Relaxed surfaces of TaTi5C5 (Cm)

Miller indices refer to the conventional cell with roughly a = 5.3 Å, b = 9.2 Å, c = 5.3 Å, beta = 109.5°. A slab's termination, or an adsorbate's site, needn't be the most stable one. Unless it was free, the lattice is the bulk crystal's, which may come from another functional.

A (131) slab (20 C, 4 Ta and 20 Ti atoms), relaxed in RPBE with the first 22 atoms held:
44
Lattice="6.9341 0 0 2.764 8.3469 0 0 0 21.681" pbc="T T F"
C 4.838 0.694 6.225
C 6.228 4.846 6.224
C 4.803 7.672 6.214
C 3.42 3.455 6.265
C 8.957 6.266 6.281
Ti 6.842 6.939 6.324
Ti 2.855 1.313 6.404
Ti 5.39 2.839 6.355
Ti 8.309 4.317 6.407
Ti 4.166 5.582 6.408
Ta 9.603 8.223 6.419
Ti 3.395 3.452 8.394
Ti 4.875 0.816 8.496
C 2.75 1.385 8.484
C 5.523 2.778 8.497
C 8.307 4.163 8.498
Ta 6.179 4.761 8.498
C 4.125 5.561 8.501
Ti 2.139 6.19 8.534
Ti 4.744 7.708 8.469
C 9.673 8.342 8.505
Ti 0.708 2.105 8.593
Ti 8.22 4.216 10.648
Ti 9.649 8.336 10.6
C 4.856 0.702 10.692
Ta 2.74 1.304 10.674
C 7.618 2.096 10.707
Ti 5.608 2.738 10.71
C 6.208 4.856 10.686
Ti 4.21 5.668 10.662
C 2.078 6.233 10.7
Ti 6.942 6.968 10.744
C 4.848 7.646 10.683
Ti 4.75 0.783 12.78
Ti 0.753 2.221 12.783
Ti 6.185 4.842 12.769
Ta 2.063 6.125 12.764
Ti 4.973 7.588 12.816
C 2.758 1.382 12.949
C 5.55 2.763 12.946
Ti 3.514 3.476 12.869
C 1.407 4.166 12.899
C 6.95 6.968 12.92
C 4.147 5.574 12.975

A (131) slab with H added as an adsorbate (20 C, 1 H, 4 Ta and 20 Ti atoms), relaxed in RPBE with the first 22 atoms held:
45
Lattice="6.9341 0 0 2.764 8.3469 0 0 0 21.681" pbc="T T F"
C 4.838 0.694 6.225
C 6.228 4.846 6.224
C 4.803 7.672 6.214
C 3.42 3.455 6.265
C 8.957 6.266 6.281
Ti 6.842 6.939 6.324
Ti 2.855 1.313 6.404
Ti 5.39 2.839 6.355
Ti 8.309 4.317 6.407
Ti 4.166 5.582 6.408
Ta 9.603 8.223 6.419
Ti 3.395 3.452 8.394
Ti 4.875 0.816 8.496
C 2.75 1.385 8.484
C 5.523 2.778 8.497
C 8.307 4.163 8.498
Ta 6.179 4.761 8.498
C 4.125 5.561 8.501
Ti 2.139 6.19 8.534
Ti 4.744 7.708 8.469
C 9.673 8.342 8.505
Ti 0.708 2.105 8.593
Ti 8.22 4.219 10.649
Ti 9.652 8.336 10.589
C 4.858 0.7 10.687
Ta 2.742 1.305 10.673
C 7.617 2.097 10.702
Ti 5.608 2.737 10.708
C 6.209 4.856 10.687
Ti 4.211 5.666 10.66
C 2.077 6.234 10.695
Ti 6.941 6.97 10.74
C 4.849 7.646 10.68
Ti 4.742 0.777 12.774
Ti 0.756 2.23 12.78
Ti 6.186 4.842 12.771
Ta 2.06 6.117 12.759
Ti 4.978 7.586 12.81
H 2.758 8.286 12.824
Ti 3.513 3.473 12.873
C 1.402 4.161 12.903
C 6.957 6.971 12.929
C 2.748 1.376 12.955
C 5.548 2.758 12.95
C 4.149 5.576 12.98

A (131) slab with H added as an adsorbate (20 C, 1 H, 4 Ta and 20 Ti atoms), relaxed in RPBE with the first 22 atoms held:
45
Lattice="6.9341 0 0 2.764 8.3469 0 0 0 21.681" pbc="T T F"
C 2.752 1.382 6.225
C 5.549 2.76 6.232
C 4.14 5.577 6.2
C 6.948 6.971 6.24
Ti 3.508 3.479 6.312
C 1.406 4.169 6.275
Ti 4.965 7.591 6.349
Ti 4.746 0.785 6.39
Ti 0.751 2.223 6.397
Ti 6.184 4.842 6.403
Ta 2.061 6.129 6.414
Ti 6.953 6.977 8.394
C 4.855 0.688 8.489
Ta 2.726 1.286 8.489
C 7.607 2.086 8.486
Ti 5.621 2.715 8.453
Ti 8.225 4.233 8.518
C 6.221 4.867 8.482
Ti 4.187 5.687 8.491
C 8.996 6.257 8.503
C 4.835 7.649 8.49
Ti 9.641 8.324 8.593
Ti 0.704 2.103 10.588
Ti 2.14 6.191 10.633
Ti 4.852 0.806 10.655
C 2.752 1.366 10.694
C 5.51 2.782 10.674
C 8.298 4.176 10.692
Ta 6.166 4.787 10.664
C 4.127 5.566 10.664
Ti 4.765 7.677 10.685
C 9.654 8.328 10.694
Ti 3.405 3.466 10.752
Ti 2.857 1.309 12.76
H 7.566 2.025 12.799
Ti 5.377 2.837 12.802
Ti 8.31 4.324 12.765
Ti 4.164 5.578 12.766
Ta 9.598 8.214 12.759
C 3.407 3.451 12.905
C 8.953 6.257 12.899
Ti 6.84 6.937 12.859
C 4.838 0.698 12.955
C 6.219 4.84 12.956
C 4.805 7.668 12.965

A (131) slab with H added as an adsorbate (20 C, 1 H, 4 Ta and 20 Ti atoms), relaxed in RPBE with the first 22 atoms held:
45
Lattice="6.9341 0 0 2.764 8.3469 0 0 0 21.681" pbc="T T F"
C 4.838 0.694 6.225
C 6.228 4.846 6.224
C 4.803 7.672 6.214
C 3.42 3.455 6.265
C 8.957 6.266 6.281
Ti 6.842 6.939 6.324
Ti 2.855 1.313 6.404
Ti 5.39 2.839 6.355
Ti 8.309 4.317 6.407
Ti 4.166 5.582 6.408
Ta 9.603 8.223 6.419
Ti 3.395 3.452 8.394
Ti 4.875 0.816 8.496
C 2.75 1.385 8.484
C 5.523 2.778 8.497
C 8.307 4.163 8.498
Ta 6.179 4.761 8.498
C 4.125 5.561 8.501
Ti 2.139 6.19 8.534
Ti 4.744 7.708 8.469
C 9.673 8.342 8.505
Ti 0.708 2.105 8.593
Ti 8.22 4.228 10.644
Ti 9.653 8.333 10.596
C 4.858 0.701 10.691
Ta 2.746 1.309 10.667
C 7.62 2.104 10.702
Ti 5.616 2.731 10.718
C 6.209 4.854 10.691
Ti 4.209 5.664 10.66
C 2.072 6.239 10.694
Ti 6.933 6.971 10.729
C 4.843 7.649 10.675
Ti 4.718 0.744 12.768
Ti 0.803 2.23 12.767
Ti 6.195 4.88 12.771
Ta 2.062 6.146 12.756
Ti 4.951 7.593 12.801
C 2.75 1.396 12.934
Ti 3.49 3.503 12.851
C 1.414 4.184 12.898
C 6.939 6.981 12.922
C 5.557 2.775 13.034
C 4.141 5.591 12.97
H 5.881 2.167 13.96

A (131) slab with N added as an adsorbate (20 C, 1 N, 4 Ta and 20 Ti atoms), relaxed in RPBE with the first 22 atoms held:
45
Lattice="6.9341 0 0 2.764 8.3469 0 0 0 21.681" pbc="T T F"
C 4.838 0.694 6.225
C 6.228 4.846 6.224
C 4.803 7.672 6.214
C 3.42 3.455 6.265
C 8.957 6.266 6.281
Ti 6.842 6.939 6.324
Ti 2.855 1.313 6.404
Ti 5.39 2.839 6.355
Ti 8.309 4.317 6.407
Ti 4.166 5.582 6.408
Ta 9.603 8.223 6.419
Ti 3.395 3.452 8.394
Ti 4.875 0.816 8.496
C 2.75 1.385 8.484
C 5.523 2.778 8.497
C 8.307 4.163 8.498
Ta 6.179 4.761 8.498
C 4.125 5.561 8.501
Ti 2.139 6.19 8.534
Ti 4.744 7.708 8.469
C 9.673 8.342 8.505
Ti 0.708 2.105 8.593
C 4.853 0.698 10.692
Ta 2.754 1.312 10.666
C 7.614 2.096 10.704
Ti 5.607 2.744 10.696
Ti 8.223 4.209 10.667
C 6.213 4.855 10.698
Ti 4.203 5.66 10.651
C 2.069 6.235 10.701
Ti 6.92 6.958 10.747
C 4.844 7.648 10.68
Ti 9.655 8.341 10.65
Ti 4.863 0.715 12.766
Ti 0.708 2.082 12.779
Ti 6.197 4.841 12.781
Ta 2.085 6.226 12.76
Ti 4.827 7.655 12.798
C 2.771 1.391 12.926
C 5.52 2.778 12.905
Ti 3.459 3.456 12.904
C 1.389 4.157 12.93
C 4.148 5.544 12.931
C 6.909 6.958 12.866
N 2.767 8.338 12.897

A (131) slab with N added as an adsorbate (20 C, 1 N, 4 Ta and 20 Ti atoms), relaxed in RPBE with the first 22 atoms held:
45
Lattice="6.9341 0 0 2.764 8.3469 0 0 0 21.681" pbc="T T F"
C 2.752 1.382 6.225
C 5.549 2.76 6.232
C 4.14 5.577 6.2
C 6.948 6.971 6.24
Ti 3.508 3.479 6.312
C 1.406 4.169 6.275
Ti 4.965 7.591 6.349
Ti 4.746 0.785 6.39
Ti 0.751 2.223 6.397
Ti 6.184 4.842 6.403
Ta 2.061 6.129 6.414
Ti 6.953 6.977 8.394
C 4.855 0.688 8.489
Ta 2.726 1.286 8.489
C 7.607 2.086 8.486
Ti 5.621 2.715 8.453
Ti 8.225 4.233 8.518
C 6.221 4.867 8.482
Ti 4.187 5.687 8.491
C 8.996 6.257 8.503
C 4.835 7.649 8.49
Ti 9.641 8.324 8.593
Ta 6.17 4.797 10.65
Ti 4.847 0.803 10.652
C 2.759 1.366 10.697
Ti 0.705 2.108 10.652
C 5.516 2.782 10.671
C 8.306 4.177 10.695
C 4.124 5.566 10.679
Ti 2.133 6.189 10.651
Ti 4.762 7.671 10.679
C 9.659 8.329 10.697
Ti 3.427 3.473 10.755
Ti 2.746 1.364 12.755
Ti 5.529 2.772 12.787
Ti 8.275 4.176 12.764
Ti 4.142 5.568 12.779
Ta 9.636 8.331 12.758
C 4.812 0.684 12.919
N 7.586 2.083 12.883
C 3.449 3.468 12.851
C 6.215 4.873 12.916
C 8.963 6.258 12.926
Ti 6.892 6.94 12.887
C 4.831 7.645 12.914

A (10-1) slab (20 C, 4 Ta and 20 Ti atoms), relaxed in RPBE with the first 22 atoms held:
44
Lattice="6.1931 0 0 0 9.3288 0 0 0 21.7358" pbc="T T F"
C 1.567 1.58 6.224
C 1.567 7.749 6.224
C 4.655 1.549 6.265
C 4.669 4.664 6.275
C 4.655 7.78 6.265
Ti 0.024 0 6.441
Ta 3.089 0 6.41
Ti 3.175 2.984 6.417
Ti 6.139 2.995 6.381
Ti 3.175 6.344 6.417
Ti 6.139 6.334 6.381
Ta 4.663 4.664 8.398
C 0.017 0 8.508
Ti 4.71 1.643 8.541
Ti 1.519 1.654 8.473
C 0.026 3.107 8.506
C 3.105 3.1 8.506
C 0.026 6.222 8.506
C 3.105 6.229 8.506
Ti 1.519 7.675 8.473
Ti 4.71 7.686 8.541
Ti 1.564 4.664 8.639
Ta 0.021 0 10.604
Ti 3.071 3.03 10.65
Ti 3.071 6.299 10.65
C 1.582 1.566 10.697
C 4.661 1.578 10.716
Ti 0.065 3.044 10.702
C 1.566 4.664 10.713
Ti 0.065 6.285 10.702
C 1.582 7.763 10.697
C 4.661 7.751 10.716
Ti 3.12 0 10.825
Ti 1.652 1.648 12.82
Ti 4.602 1.681 12.788
Ta 1.556 4.664 12.766
Ti 4.602 7.648 12.788
Ti 1.652 7.681 12.82
C 3.11 0 12.94
C 3.131 3.113 12.935
Ti 4.687 4.664 12.892
C 3.131 6.216 12.935
C 0.017 3.082 12.978
C 0.017 6.246 12.978

A (10-1) slab with H added as an adsorbate (20 C, 1 H, 4 Ta and 20 Ti atoms), relaxed in RPBE with the first 22 atoms held:
45
Lattice="6.1931 0 0 0 9.3288 0 0 0 21.7358" pbc="T T F"
C 3.117 0 6.281
C 0.024 3.079 6.252
C 3.138 3.109 6.294
Ti 4.692 4.664 6.337
C 3.138 6.219 6.294
C 0.024 6.25 6.252
Ti 1.658 1.643 6.402
Ti 4.607 1.674 6.443
Ti 1.658 7.686 6.402
Ti 4.607 7.655 6.443
Ta 1.566 4.664 6.469
Ti 3.121 0 8.398
C 1.583 1.558 8.532
C 4.662 1.565 8.532
Ti 0.074 3.022 8.497
C 1.574 4.664 8.53
Ti 0.074 6.307 8.497
C 1.583 7.771 8.532
C 4.662 7.764 8.532
Ta 0.027 0 8.639
Ti 3.076 3.01 8.564
Ti 3.076 6.318 8.564
Ti 1.568 4.664 10.598
C 0.027 0 10.731
Ti 1.525 1.623 10.733
Ti 4.715 1.621 10.682
C 0.029 3.101 10.717
C 3.11 3.09 10.733
C 0.029 6.228 10.717
C 3.11 6.239 10.733
Ti 1.525 7.706 10.733
Ti 4.715 7.707 10.682
Ta 4.669 4.664 10.811
Ti 0.027 0 12.799
Ta 3.098 0 12.814
Ti 3.187 2.975 12.806
Ti 6.145 2.993 12.83
Ti 6.145 6.336 12.83
Ti 3.187 6.354 12.806
H 1.533 4.664 12.851
C 4.673 4.664 12.95
C 4.664 1.547 12.967
C 1.574 1.582 13.011
C 1.574 7.747 13.011
C 4.664 7.782 12.967

A (10-1) slab with H added as an adsorbate (20 C, 1 H, 4 Ta and 20 Ti atoms), relaxed in RPBE with the first 22 atoms held:
45
Lattice="6.1931 0 0 0 9.3288 0 0 0 21.7358" pbc="T T F"
C 1.567 1.58 6.224
C 1.567 7.749 6.224
C 4.655 1.549 6.265
C 4.669 4.664 6.275
C 4.655 7.78 6.265
Ti 0.024 0 6.441
Ta 3.089 0 6.41
Ti 3.175 2.984 6.417
Ti 6.139 2.995 6.381
Ti 3.175 6.344 6.417
Ti 6.139 6.334 6.381
Ta 4.663 4.664 8.398
C 0.017 0 8.508
Ti 4.71 1.643 8.541
Ti 1.519 1.654 8.473
C 0.026 3.107 8.506
C 3.105 3.1 8.506
C 0.026 6.222 8.506
C 3.105 6.229 8.506
Ti 1.519 7.675 8.473
Ti 4.71 7.686 8.541
Ti 1.564 4.664 8.639
Ta 0.023 0 10.591
C 1.582 1.566 10.695
C 4.66 1.575 10.716
Ti 0.065 3.044 10.703
Ti 3.071 3.029 10.652
C 1.565 4.664 10.714
Ti 0.065 6.285 10.703
Ti 3.071 6.299 10.652
C 1.582 7.763 10.695
C 4.66 7.754 10.716
Ti 3.119 0 10.818
H 0.06 0 12.808
Ti 1.655 1.651 12.813
Ti 4.592 1.686 12.789
Ta 1.558 4.664 12.772
Ti 4.592 7.643 12.789
Ti 1.655 7.677 12.813
C 3.132 3.114 12.943
Ti 4.681 4.664 12.887
C 3.132 6.215 12.943
C 3.117 0 12.951
C 0.019 3.08 12.984
C 0.019 6.249 12.984

A (10-1) slab with H added as an adsorbate (20 C, 1 H, 4 Ta and 20 Ti atoms), relaxed in RPBE with the first 22 atoms held:
45
Lattice="6.1931 0 0 0 9.3288 0 0 0 21.7358" pbc="T T F"
C 1.567 1.58 6.224
C 1.567 7.749 6.224
C 4.655 1.549 6.265
C 4.669 4.664 6.275
C 4.655 7.78 6.265
Ti 0.024 0 6.441
Ta 3.089 0 6.41
Ti 3.175 2.984 6.417
Ti 6.139 2.995 6.381
Ti 3.175 6.344 6.417
Ti 6.139 6.334 6.381
Ta 4.663 4.664 8.398
C 0.017 0 8.508
Ti 4.71 1.643 8.541
Ti 1.519 1.654 8.473
C 0.026 3.107 8.506
C 3.105 3.1 8.506
C 0.026 6.222 8.506
C 3.105 6.229 8.506
Ti 1.519 7.675 8.473
Ti 4.71 7.686 8.541
Ti 1.564 4.664 8.639
Ta 0.025 0 10.606
Ti 3.068 3.029 10.65
Ti 3.068 6.3 10.65
C 1.585 1.563 10.7
C 4.66 1.578 10.714
Ti 0.064 3.046 10.693
C 1.564 4.664 10.708
Ti 0.064 6.282 10.693
C 1.585 7.766 10.7
C 4.66 7.751 10.714
Ti 3.133 0 10.831
Ti 1.624 1.678 12.813
Ti 4.614 1.72 12.778
Ta 1.551 4.664 12.764
Ti 4.614 7.608 12.778
Ti 1.624 7.651 12.813
C 3.122 3.12 12.925
Ti 4.681 4.664 12.876
C 3.122 6.208 12.925
C 0.006 3.091 12.982
C 0.006 6.238 12.982
C 3.075 0 13.054
H 3.742 0 13.984

A (10-1) slab with N added as an adsorbate (20 C, 1 N, 4 Ta and 20 Ti atoms), relaxed in RPBE with the first 22 atoms held:
45
Lattice="6.1931 0 0 0 9.3288 0 0 0 21.7358" pbc="T T F"
C 3.117 0 6.281
C 0.024 3.079 6.252
C 3.138 3.109 6.294
Ti 4.692 4.664 6.337
C 3.138 6.219 6.294
C 0.024 6.25 6.252
Ti 1.658 1.643 6.402
Ti 4.607 1.674 6.443
Ti 1.658 7.686 6.402
Ti 4.607 7.655 6.443
Ta 1.566 4.664 6.469
Ti 3.121 0 8.398
C 1.583 1.558 8.532
C 4.662 1.565 8.532
Ti 0.074 3.022 8.497
C 1.574 4.664 8.53
Ti 0.074 6.307 8.497
C 1.583 7.771 8.532
C 4.662 7.764 8.532
Ta 0.027 0 8.639
Ti 3.076 3.01 8.564
Ti 3.076 6.318 8.564
C 0.021 0 10.742
Ti 1.526 1.62 10.721
Ti 4.719 1.629 10.701
C 0.03 3.098 10.717
C 3.111 3.085 10.73
Ti 1.574 4.665 10.656
C 0.03 6.23 10.717
C 3.111 6.244 10.73
Ti 1.526 7.709 10.721
Ti 4.719 7.7 10.701
Ta 4.668 4.664 10.757
Ti 0.014 0 12.801
Ti 0.05 3.126 12.82
Ti 3.095 3.086 12.795
Ti 0.051 6.202 12.82
Ti 3.095 6.243 12.795
Ta 3.131 0 12.876
N 1.559 4.665 12.931
C 4.684 4.664 12.867
C 1.579 1.558 12.959
C 4.659 1.559 12.967
C 1.58 7.771 12.96
C 4.658 7.77 12.967

A (10-1) slab with N added as an adsorbate (20 C, 1 N, 4 Ta and 20 Ti atoms), relaxed in RPBE with the first 22 atoms held:
45
Lattice="6.1931 0 0 0 9.3288 0 0 0 21.7358" pbc="T T F"
C 1.567 1.58 6.224
C 1.567 7.749 6.224
C 4.655 1.549 6.265
C 4.669 4.664 6.275
C 4.655 7.78 6.265
Ti 0.024 0 6.441
Ta 3.089 0 6.41
Ti 3.175 2.984 6.417
Ti 6.139 2.995 6.381
Ti 3.175 6.344 6.417
Ti 6.139 6.334 6.381
Ta 4.663 4.664 8.398
C 0.017 0 8.508
Ti 4.71 1.643 8.541
Ti 1.519 1.654 8.473
C 0.026 3.107 8.506
C 3.105 3.1 8.506
C 0.026 6.222 8.506
C 3.105 6.229 8.506
Ti 1.519 7.675 8.473
Ti 4.71 7.686 8.541
Ti 1.564 4.664 8.639
Ta 0.014 0 10.64
C 1.579 1.57 10.701
C 4.656 1.58 10.719
Ti 3.072 3.021 10.673
Ti 0.063 3.053 10.693
C 1.578 4.664 10.725
Ti 0.063 6.276 10.693
Ti 3.072 6.307 10.673
C 4.656 7.749 10.719
C 1.579 7.759 10.701
Ti 3.115 0 10.775
Ti 1.558 1.537 12.81
Ti 4.676 1.583 12.783
Ta 1.584 4.664 12.777
Ti 4.676 7.746 12.783
Ti 1.558 7.792 12.81
N 0.038 0 12.915
C 3.099 0 12.86
C 0.008 3.108 12.934
Ti 4.662 4.664 12.928
C 0.008 6.221 12.934
C 3.136 3.104 12.952
C 3.136 6.225 12.952
